Relaxed structures: Pb(001) on SrHfO3(001) (orthorhombic perovskite structure)

The metal film is strained to fit the substrate, and the learned potential PET-MAD placed it. DFT then relaxed the substrate's upper half and the film's two nearest planes, with the rest of the film rigid.

The interface (24 Hf, 72 O, 48 Pb and 24 Sr atoms), relaxed in r2SCAN+rVV10:
168
Lattice="5.781 8.1393 0 -11.5621 8.1393 0 0 0 31.9642" pbc="T T F"
O -1.899 4.115 5.5
O -7.68 8.093 5.5
O -1.899 8.093 5.5
O 3.882 8.093 5.5
O -7.68 12.255 5.5
O -1.899 12.255 5.5
O 0.201 2.034 6.038
O -5.58 10.174 6.038
O 0.201 10.174 6.038
Sr -8.813 10.174 6.189
Sr -3.032 10.174 6.189
Sr 2.749 10.174 6.189
Sr -3.05 6.104 6.349
Sr 2.731 6.104 6.349
Sr -3.05 14.244 6.349
Hf -0.242 4.021 6.476
O -5.636 6.104 6.472
O 0.145 6.104 6.472
Hf -6.023 8.187 6.476
Hf -0.241 8.187 6.476
Hf 5.54 8.187 6.476
Hf -6.023 12.161 6.476
Hf -0.242 12.161 6.476
O -5.636 14.243 6.472
O -4.126 3.899 7.608
O 1.655 3.899 7.608
O -9.907 8.309 7.608
O -4.126 8.309 7.608
O 1.655 8.309 7.608
O -4.126 12.039 7.608
O -1.138 3.819 8.194
O -6.919 8.389 8.194
O -1.138 8.389 8.194
O 4.643 8.389 8.194
O -6.919 11.959 8.194
O -1.138 11.959 8.194
O -8.516 6.104 8.876
O -2.735 6.104 8.876
O 3.046 6.104 8.876
Sr 0.161 2.034 9.342
Hf -2.946 4.086 9.261
Hf 2.835 4.086 9.261
Sr -5.932 6.104 9.323
Sr -0.151 6.104 9.323
Hf -8.727 8.123 9.261
Hf -2.946 8.123 9.261
Hf 2.835 8.123 9.261
Sr -5.62 10.174 9.342
Sr 0.161 10.174 9.342
Hf -2.946 12.225 9.261
Sr -5.932 14.243 9.323
O -8.773 10.174 9.633
O -2.991 10.174 9.633
O 2.79 10.174 9.633
O -4.524 4.371 10.546
O 1.257 4.371 10.546
O -10.305 7.838 10.546
O -4.524 7.838 10.546
O 1.257 7.838 10.546
O -4.524 12.51 10.546
O -1.646 4.334 10.944
O -7.426 7.873 10.949
O -1.647 7.873 10.944
O 4.136 7.857 10.95
O -1.643 12.479 10.943
O -7.427 12.485 10.952
O -0.082 2.025 11.845
O -5.864 10.18 11.828
O -0.071 10.173 11.844
Sr 2.722 6.1 12.144
Sr -8.508 10.176 12.122
Sr -2.72 10.172 12.12
Sr -3.039 14.245 12.131
Sr -2.744 2.03 12.15
Hf -0.05 4.071 12.207
Sr -3.04 6.102 12.158
Hf -5.815 8.134 12.21
Hf -0.046 8.125 12.206
Hf 5.733 8.117 12.21
Hf -5.825 12.221 12.21
Hf -0.032 12.229 12.207
O -5.652 6.112 12.572
O 0.119 6.097 12.55
O -5.633 14.24 12.582
O -4.013 3.844 13.268
O 1.775 3.849 13.269
O 1.759 8.339 13.29
O -9.787 8.364 13.267
O -4.005 8.381 13.265
O -4.014 11.973 13.281
O -1.189 3.891 13.892
O -6.957 8.342 13.896
O -1.184 8.3 13.887
O 4.592 8.294 13.905
O -6.954 12.036 13.908
O -1.186 12.033 13.88
O -2.795 6.107 14.844
O -8.505 6.114 14.86
O 3.037 6.089 14.866
Hf -8.827 8.182 14.946
Hf -3.037 12.18 14.944
Hf -3.118 4.034 15.006
Hf 2.714 4.029 14.972
Hf 2.698 8.145 14.993
Hf -3.088 8.186 14.983
Sr -5.9 6.135 15.132
Sr -0.216 6.074 15.052
Sr -5.947 14.241 15.124
O -2.769 2.013 15.296
Sr -0.17 2.025 15.301
O -8.511 10.176 15.328
O -2.689 10.189 15.345
Sr -0.099 10.166 15.275
Sr -5.898 10.203 15.356
O -4.77 4.131 15.979
O 1.029 4.137 15.982
O 1.027 8.01 16.02
O -10.495 8.076 16.004
O -4.728 8.123 15.998
O -4.665 12.315 16.052
Pb 0.616 7.258 18.339
Pb 0.958 3.737 18.404
Pb -2.616 6.418 18.385
Pb -10.121 8.343 18.413
Pb -3.243 9.677 18.449
Pb -3.922 13.01 18.378
Pb -2.282 3.106 18.527
Pb -7.304 12.386 18.512
Pb -6.434 5.6 18.641
Pb 3.93 7.742 18.59
Pb -6.869 8.89 18.554
Pb -0.021 10.46 18.767
Pb -4.763 7.742 20.767
Pb -5.282 11.172 20.838
Pb -0.47 1.64 20.944
Pb -4.288 4.3 20.858
Pb -0.935 5.003 20.907
Pb 2.447 5.607 20.891
Pb -1.438 8.333 20.947
Pb -8.623 10.401 20.925
Pb -5.737 14.542 20.915
Pb -8.173 7.033 21.005
Pb 1.965 8.981 20.958
Pb -1.951 11.777 21.014
Pb -2.382 2.947 23.628
Pb 0.991 3.626 23.628
Pb -6.236 5.66 23.628
Pb -2.863 6.339 23.628
Pb 0.509 7.017 23.628
Pb 3.881 7.695 23.628
Pb -10.09 8.374 23.628
Pb -6.717 9.052 23.628
Pb -3.345 9.73 23.628
Pb 0.027 10.408 23.628
Pb -7.199 12.443 23.628
Pb -3.827 13.121 23.628
Pb -0.455 1.591 26.105
Pb -4.309 4.304 26.105
Pb -0.936 4.982 26.105
Pb 2.436 5.66 26.105
Pb -8.163 7.017 26.105
Pb -4.79 7.695 26.105
Pb -1.418 8.374 26.105
Pb 1.954 9.052 26.105
Pb -8.644 10.408 26.105
Pb -5.272 11.087 26.105
Pb -1.9 11.765 26.105
Pb -5.754 14.478 26.105

The strained film alone (48 Pb atoms), relaxed in r2SCAN+rVV10:
48
Lattice="5.781 8.1393 0 -11.5621 8.1393 0 0 0 31.9642" pbc="T T F"
Pb -6.284 5.669 18.52
Pb -2.795 6.329 18.538
Pb 0.555 7.039 18.529
Pb 3.897 7.691 18.532
Pb -6.692 9.062 18.546
Pb 0.036 10.438 18.517
Pb -2.421 2.952 18.555
Pb 0.959 3.624 18.571
Pb -10.064 8.381 18.572
Pb -3.365 9.716 18.562
Pb -7.205 12.446 18.551
Pb -3.855 13.116 18.562
Pb -0.449 1.58 20.874
Pb -4.345 4.308 20.887
Pb -0.966 4.964 20.904
Pb 2.407 5.671 20.872
Pb -8.155 7.028 20.884
Pb -4.774 7.655 20.871
Pb -1.399 8.383 20.877
Pb 1.965 9.07 20.869
Pb -8.664 10.414 20.875
Pb -5.29 11.052 20.89
Pb -1.916 11.755 20.869
Pb -5.754 14.458 20.873
Pb -2.382 2.947 23.628
Pb 0.991 3.626 23.628
Pb -6.236 5.66 23.628
Pb -2.863 6.339 23.628
Pb 0.509 7.017 23.628
Pb 3.881 7.695 23.628
Pb -10.09 8.374 23.628
Pb -6.717 9.052 23.628
Pb -3.345 9.73 23.628
Pb 0.027 10.408 23.628
Pb -7.199 12.443 23.628
Pb -3.827 13.121 23.628
Pb -0.455 1.591 26.105
Pb -4.309 4.304 26.105
Pb -0.936 4.982 26.105
Pb 2.436 5.66 26.105
Pb -8.163 7.017 26.105
Pb -4.79 7.695 26.105
Pb -1.418 8.374 26.105
Pb 1.954 9.052 26.105
Pb -8.644 10.408 26.105
Pb -5.272 11.087 26.105
Pb -1.9 11.765 26.105
Pb -5.754 14.478 26.105

The substrate's slab alone (24 Hf, 72 O and 24 Sr atoms), relaxed in r2SCAN+rVV10:
120
Lattice="5.781 8.1393 0 -11.5621 8.1393 0 0 0 31.9642" pbc="T T F"
O -1.899 4.115 5.5
O -7.68 8.093 5.5
O -1.899 8.093 5.5
O 3.882 8.093 5.5
O -7.68 12.255 5.5
O -1.899 12.255 5.5
O 0.201 2.034 6.038
O -5.58 10.174 6.038
O 0.201 10.174 6.038
Sr -8.813 10.174 6.189
Sr -3.032 10.174 6.189
Sr 2.749 10.174 6.189
Sr -3.05 6.104 6.349
Sr 2.731 6.104 6.349
Sr -3.05 14.244 6.349
Hf -0.242 4.021 6.476
O -5.636 6.104 6.472
O 0.145 6.104 6.472
Hf -6.023 8.187 6.476
Hf -0.241 8.187 6.476
Hf 5.54 8.187 6.476
Hf -6.023 12.161 6.476
Hf -0.242 12.161 6.476
O -5.636 14.243 6.472
O -4.126 3.899 7.608
O 1.655 3.899 7.608
O -9.907 8.309 7.608
O -4.126 8.309 7.608
O 1.655 8.309 7.608
O -4.126 12.039 7.608
O -1.138 3.819 8.194
O -6.919 8.389 8.194
O -1.138 8.389 8.194
O 4.643 8.389 8.194
O -6.919 11.959 8.194
O -1.138 11.959 8.194
O -8.516 6.104 8.876
O -2.735 6.104 8.876
O 3.046 6.104 8.876
Sr 0.161 2.034 9.342
Hf -2.946 4.086 9.261
Hf 2.835 4.086 9.261
Sr -5.932 6.104 9.323
Sr -0.151 6.104 9.323
Hf -8.727 8.123 9.261
Hf -2.946 8.123 9.261
Hf 2.835 8.123 9.261
Sr -5.62 10.174 9.342
Sr 0.161 10.174 9.342
Hf -2.946 12.225 9.261
Sr -5.932 14.243 9.323
O -8.773 10.174 9.633
O -2.991 10.174 9.633
O 2.79 10.174 9.633
O -4.524 4.371 10.546
O 1.257 4.371 10.546
O -10.305 7.838 10.546
O -4.524 7.838 10.546
O 1.257 7.838 10.546
O -4.524 12.51 10.546
O -1.643 4.354 10.942
O -7.424 7.855 10.942
O -1.643 7.855 10.942
O 4.138 7.855 10.942
O -7.424 12.493 10.942
O -1.643 12.493 10.942
O -0.089 2.035 11.835
O -5.87 10.174 11.835
O -0.089 10.174 11.835
Sr -2.727 2.035 12.122
Sr -3.042 6.104 12.148
Sr 2.739 6.104 12.148
Sr -8.508 10.174 12.122
Sr -2.727 10.174 12.122
Sr -3.042 14.244 12.148
Hf -0.052 4.083 12.213
Hf -5.833 8.126 12.213
Hf -0.052 8.126 12.213
Hf 5.729 8.126 12.213
Hf -5.833 12.222 12.213
Hf -0.052 12.222 12.213
O -5.627 6.104 12.589
O 0.154 6.104 12.589
O -5.627 14.244 12.589
O -4.02 3.824 13.274
O 1.761 3.824 13.274
O -9.801 8.386 13.274
O -4.02 8.386 13.274
O 1.761 8.386 13.274
O -4.02 11.963 13.274
O -1.222 3.896 13.871
O -7.003 8.313 13.871
O -1.222 8.313 13.871
O 4.559 8.313 13.871
O -7.003 12.035 13.871
O -1.222 12.035 13.871
Hf -3.125 4.021 14.993
Hf 2.656 4.021 14.993
O -8.52 6.104 14.992
O -2.739 6.104 14.992
O 3.042 6.104 14.992
Hf -8.906 8.188 14.992
Hf -3.125 8.188 14.992
Hf 2.656 8.188 14.992
Hf -3.125 12.161 14.993
Sr -5.933 6.104 15.121
Sr -0.152 6.104 15.121
Sr -5.933 14.244 15.121
Sr -0.136 2.035 15.298
Sr -5.918 10.174 15.298
Sr -0.136 10.174 15.298
O -2.686 2.035 15.433
O -8.467 10.174 15.433
O -2.686 10.174 15.433
O -4.779 4.117 15.972
O 1.001 4.117 15.972
O -10.561 8.092 15.972
O -4.78 8.092 15.972
O 1.001 8.092 15.972
O -4.78 12.256 15.972

The strained film alone (48 Pb atoms), relaxed in r2SCAN+rVV10:
48
Lattice="5.781 8.1393 0 -11.5621 8.1393 0 0 0 31.9642" pbc="T T F"
Pb -2.038 2.733 18.017
Pb 1.334 3.412 18.017
Pb -5.892 5.447 18.017
Pb -2.52 6.125 18.017
Pb 0.852 6.803 18.017
Pb 4.224 7.481 18.017
Pb -9.747 8.16 18.017
Pb -6.374 8.838 18.017
Pb -3.002 9.516 18.017
Pb 0.37 10.195 18.017
Pb -6.856 12.229 18.017
Pb -3.484 12.908 18.017
Pb -0.111 1.378 20.354
Pb -3.965 4.091 20.354
Pb -0.593 4.769 20.354
Pb 2.779 5.447 20.354
Pb -7.819 6.804 20.354
Pb -4.447 7.482 20.354
Pb -1.075 8.161 20.354
Pb 2.298 8.839 20.354
Pb -8.301 10.195 20.354
Pb -4.929 10.874 20.354
Pb -1.556 11.552 20.354
Pb -5.41 14.265 20.354
Pb -2.037 2.736 23.081
Pb 1.335 3.414 23.081
Pb -5.891 5.449 23.081
Pb -2.519 6.127 23.081
Pb 0.853 6.806 23.081
Pb 4.226 7.484 23.081
Pb -9.745 8.162 23.081
Pb -6.373 8.84 23.081
Pb -3 9.519 23.081
Pb 0.372 10.197 23.081
Pb -6.854 12.232 23.081
Pb -3.482 12.91 23.081
Pb -0.11 1.379 25.558
Pb -3.964 4.092 25.558
Pb -0.592 4.771 25.558
Pb 2.781 5.449 25.558
Pb -7.818 6.806 25.558
Pb -4.446 7.484 25.558
Pb -1.074 8.162 25.558
Pb 2.299 8.84 25.558
Pb -8.3 10.197 25.558
Pb -4.928 10.875 25.558
Pb -1.555 11.553 25.558
Pb -5.409 14.267 25.558
